Relaxed surfaces of CaSr2F6 (P-3m1)

Miller indices refer to the conventional cell with roughly a = 4.0 Å, c = 9.8 Å. A slab's termination, or an adsorbate's site, needn't be the most stable one. Unless it was free, the lattice is the bulk crystal's, which may come from another functional.

A (0001) slab (2 Ca, 12 F and 4 Sr atoms), relaxed in r2SCAN+rVV10:
18
Lattice="4.0031 0 0 -2.0015 3.4668 0 0 0 33.2762" pbc="T T F"
F 0 2.311 7.721
Sr 2.002 1.156 8.569
F 0 0 9.452
F 2.002 1.156 11.035
Ca 0 0 11.752
F 0 2.311 12.459
F 0 0 14.071
Sr 0 2.311 14.943
F 2.002 1.156 15.811
F 0 2.311 17.465
Sr 2.002 1.156 18.333
F 0 0 19.205
F 2.002 1.156 20.817
Ca 0 0 21.524
F 0 2.311 22.241
F 0 0 23.825
Sr 0 2.311 24.707
F 2.002 1.156 25.555

A (01-11) slab (4 Ca, 24 F and 8 Sr atoms), relaxed in r2SCAN+rVV10:
36
Lattice="4.0031 0 0 -2.0015 10.3626 0 0 0 26.9058" pbc="T T F"
F 2.002 5.753 7.678
F 0 2.133 7.782
F 0 9.37 7.84
Sr 2.002 3.376 8.523
Sr 0 6.961 8.475
Ca 0 0.025 8.701
F 0 4.581 9.34
F 2.002 8.15 9.338
F 2.002 1.098 9.505
F 0 6.919 10.947
F 0 0.096 11.017
F 2.002 3.362 11.011
Ca 2.002 1.171 11.849
Sr 0 4.561 11.811
Sr 2.002 8.11 11.798
F 2.002 5.758 12.633
F 0 9.325 12.608
F 0 2.224 12.668
F 2.002 1.255 14.238
F 0 4.517 14.298
F 2.002 8.084 14.273
Ca 0 2.308 15.057
Sr 2.002 5.732 15.108
Sr 0 9.281 15.095
F 0 0.117 15.895
F 2.002 3.384 15.889
F 0 6.923 15.959
F 0 2.381 17.401
F 2.002 5.692 17.567
F 0 9.261 17.566
Ca 2.002 3.454 18.205
Sr 0 0.103 18.383
Sr 0 6.881 18.431
F 2.002 1.346 19.124
F 0 4.472 19.066
F 2.002 8.089 19.228

A (01-12) slab (4 Ca, 24 F and 8 Sr atoms), relaxed in r2SCAN+rVV10:
36
Lattice="4.0031 0 0 0 11.9766 0 0 0 26.5637" pbc="T T F"
F 0 1.678 7.73
Sr 2.002 3.047 8.221
F 0 4.388 8.46
F 2.002 10.82 8.643
Ca 0 11.974 9.256
F 0 7.423 9.434
F 2.002 1.243 9.746
Sr 2.002 8.714 9.919
F 2.002 3.874 10.492
F 0 10.075 10.477
Sr 0 5.318 10.78
F 2.002 6.652 11.316
F 0 0.76 11.45
Ca 2.002 2.024 11.974
F 2.002 9.343 12.313
F 0 3.28 12.365
Sr 0 10.712 12.863
F 0 5.906 13.239
F 2.002 0.115 13.324
Sr 2.002 7.286 13.701
F 2.002 2.741 14.199
F 0 8.655 14.25
Ca 0 3.997 14.59
F 2.002 5.261 15.113
F 0 11.346 15.247
Sr 2.002 0.703 15.784
F 0 2.147 16.072
F 2.002 7.922 16.086
Sr 0 9.284 16.645
F 0 4.778 16.818
F 2.002 10.575 17.13
Ca 2.002 6.024 17.307
F 0 7.177 17.921
F 2.002 1.633 18.103
Sr 0 2.974 18.342
F 2.002 4.343 18.834

A (01-13) slab (5 Ca, 30 F and 10 Sr atoms), relaxed in r2SCAN+rVV10:
45
Lattice="4.0031 0 0 -2.0015 14.2665 0 0 0 28.2713" pbc="T T F"
F 0 1.468 7.805
Sr 2.002 2.873 8.046
F 0 4.295 8.034
F 0 13.075 9.214
Ca 0 0.06 9.613
F 2.002 1.356 9.86
F 2.002 4.024 10.135
Sr 0 5.484 10.226
F 2.002 6.828 10.278
F 2.002 9.918 10.663
Sr 0 11.259 10.882
F 2.002 12.712 11.173
F 0 1.234 11.629
Ca 2.002 2.544 11.941
F 0 3.869 12.088
F 0 6.634 12.388
Sr 2.002 8.099 12.385
F 0 9.518 12.658
F 0 12.34 13.114
Sr 2.002 13.775 13.402
F 2.002 0.942 13.593
F 2.002 3.717 13.953
Ca 0 5.055 14.136
F 2.002 6.392 14.318
F 2.002 9.167 14.679
Sr 0 10.6 14.869
F 2.002 12.036 15.157
F 0 0.591 15.613
Sr 2.002 2.01 15.886
F 0 3.475 15.883
F 0 6.24 16.184
Ca 2.002 7.565 16.33
F 0 8.875 16.642
F 0 11.664 17.098
Sr 2.002 13.116 17.39
F 2.002 0.191 17.608
F 2.002 3.281 17.993
Sr 0 4.625 18.045
F 2.002 6.085 18.136
F 2.002 8.753 18.411
Ca 0 10.049 18.658
F 2.002 11.3 19.057
F 0 5.815 20.237
Sr 2.002 7.236 20.226
F 0 8.641 20.466
